Relaxed point defects in YN (Fm-3m)

Each is one defect in a periodic cell, named by the atoms that it adds and removes. Nearby atoms may have rearranged, and its site needn't be the most stable one. Unless it was free, the lattice is the bulk crystal's, which may come from another functional.

Ca in place of one Y atom (CaN27Y26, charge +1), relaxed in r2SCAN:
54
Lattice="-7.3437 0 7.3437 0 7.3437 7.3437 -7.3437 7.3437 0" pbc="T T T"
Y -2.437 2.441 0.003
Ca -7.341 7.344 0.002
Y -4.893 2.449 2.45
Y -7.341 4.904 2.443
N -4.897 4.895 2.447
Y -9.781 7.344 2.444
Y -4.903 7.345 2.444
Y -7.342 9.782 2.441
N -2.447 2.447 2.452
N -7.338 7.345 2.518
N -4.89 2.448 4.897
Y -9.788 4.896 4.898
N -7.34 4.899 4.893
Y -4.894 4.899 4.9
N -2.442 4.896 4.9
Y -12.245 7.344 4.908
N -9.789 7.346 4.897
Y -7.342 7.344 4.895
N -4.891 7.345 4.896
Y -2.438 7.343 4.907
Y -9.791 9.789 4.898
N -7.338 9.797 4.895
Y -4.893 9.789 4.899
Y -7.342 12.245 4.907
Y -4.902 2.444 7.347
N -7.34 2.526 7.347
Y -12.245 4.911 7.348
N -9.795 4.892 7.347
Y -7.34 4.892 7.345
N -4.89 4.89 7.344
N -12.17 7.339 7.348
Y -9.791 7.347 7.347
N -7.341 7.344 7.347
Y -4.89 7.344 7.348
N -2.512 7.342 7.344
N -9.794 9.794 7.349
Y -7.34 9.796 7.346
N -4.888 9.791 7.346
N -7.343 12.161 7.345
Y -9.777 12.251 7.347
Y -9.787 4.9 9.795
N -7.343 4.894 9.8
N -9.791 7.344 9.797
Y -7.341 7.342 9.797
N -4.892 7.342 9.795
N -12.239 9.793 9.791
Y -9.789 9.788 9.793
N -7.342 9.795 9.8
Y -12.236 12.243 9.797
N -9.79 12.241 9.797
N -7.342 7.35 12.174
N -9.786 9.793 12.246
N -12.235 12.241 12.239
Y -7.341 9.776 12.251

Ca in place of one Y atom (CaN64Y63, charge -1), relaxed in r2SCAN:
128
Lattice="-9.7916 0 9.7916 0 9.7916 9.7916 -9.7916 9.7916 0" pbc="T T T"
Ca 0.001 0 0.001
Y -2.435 2.435 0.001
Y -4.895 4.896 0.001
Y -7.355 7.356 0.001
N -2.446 2.447 2.448
N -7.344 7.344 2.448
Y -9.792 7.356 2.436
Y -12.227 9.79 2.437
Y -7.356 9.792 2.436
Y -9.79 12.227 2.437
N -4.895 4.895 2.45
N -9.791 9.791 2.522
Y -4.895 0 4.897
N -4.895 2.45 4.896
Y -9.79 4.896 4.897
N -7.341 4.896 4.897
Y -4.895 4.896 4.896
N -2.449 4.896 4.896
Y -12.237 7.345 4.898
N -9.791 7.337 4.904
Y -7.345 7.346 4.897
N -4.895 7.342 4.897
N -12.245 9.792 4.903
Y -9.791 9.791 4.894
N -7.337 9.792 4.905
Y -4.895 9.792 4.897
Y -12.236 12.238 4.897
N -9.791 12.246 4.905
Y -7.345 12.237 4.897
Y -9.791 14.687 4.897
N -7.342 2.448 7.344
Y -12.237 4.896 7.347
N -9.791 4.903 7.338
Y -7.345 4.897 7.347
N -4.895 4.896 7.343
Y -14.686 7.345 7.347
N -12.238 7.345 7.346
Y -9.791 7.344 7.345
N -7.345 7.345 7.346
Y -4.896 7.346 7.347
N -2.447 7.343 7.345
N -14.679 9.792 7.338
Y -12.238 9.792 7.345
Y -7.342 9.792 7.345
N -4.903 9.792 7.338
Y -14.686 12.238 7.346
N -12.237 12.238 7.345
Y -9.791 12.239 7.345
N -7.344 12.238 7.346
Y -4.895 12.237 7.347
Y -12.237 14.687 7.346
N -9.791 14.679 7.338
Y -7.345 14.687 7.347
Y -7.354 0.001 7.356
Y -9.79 2.435 7.357
Y 0 7.356 7.356
N -9.79 9.791 7.352
Y -2.433 9.791 7.358
Y -7.356 2.435 9.792
N -9.791 2.522 9.792
N -12.245 4.904 9.792
Y -9.79 4.893 9.792
N -7.336 4.903 9.793
N -14.678 7.337 9.792
Y -12.238 7.344 9.792
Y -7.343 7.344 9.792
N -4.902 7.337 9.792
N -9.79 7.352 9.792
N -17.061 9.792 9.793
Y -14.689 9.791 9.792
N -12.231 9.792 9.792
Y -9.791 9.792 9.792
N -7.351 9.791 9.792
Y -4.893 9.791 9.793
N -2.52 9.791 9.79
N -14.679 12.246 9.792
Y -12.239 12.239 9.792
N -9.791 12.231 9.793
Y -7.344 12.239 9.792
N -4.904 12.246 9.792
Y -14.686 14.687 9.792
N -12.245 14.68 9.792
Y -9.791 14.69 9.792
N -7.336 14.679 9.793
Y -12.226 17.148 9.794
N -9.791 17.062 9.792
Y -12.236 4.896 12.238
N -9.791 4.904 12.247
Y -7.345 4.896 12.238
Y -14.686 7.346 12.238
N -12.237 7.344 12.239
Y -9.791 7.344 12.239
N -7.344 7.345 12.239
Y -4.896 7.346 12.238
N -14.679 9.791 12.246
Y -12.239 9.791 12.24
N -9.791 9.792 12.232
Y -7.343 9.792 12.24
N -4.902 9.791 12.247
N -17.134 12.24 12.24
Y -14.685 12.237 12.238
N -12.237 12.238 12.238
Y -9.79 12.24 12.24
N -7.344 12.238 12.239
Y -4.895 12.237 12.238
N -14.686 14.687 12.242
Y -12.236 14.686 12.238
N -9.79 14.68 12.247
Y -7.345 14.687 12.238
N -12.239 17.135 12.241
Y -12.236 7.346 14.688
N -9.791 7.337 14.68
Y -7.345 7.346 14.688
N -12.245 9.791 14.679
Y -9.791 9.791 14.69
N -7.337 9.792 14.681
N -14.687 12.241 14.688
Y -12.236 12.237 14.687
N -9.79 12.246 14.68
Y -7.345 12.237 14.687
N -17.133 14.688 14.688
Y -14.687 14.687 14.688
N -12.24 14.688 14.688
N -14.687 17.134 14.688
N -9.792 9.792 17.063
N -12.238 12.24 17.136
N -14.687 14.688 17.134
N -17.135 17.136 17.136
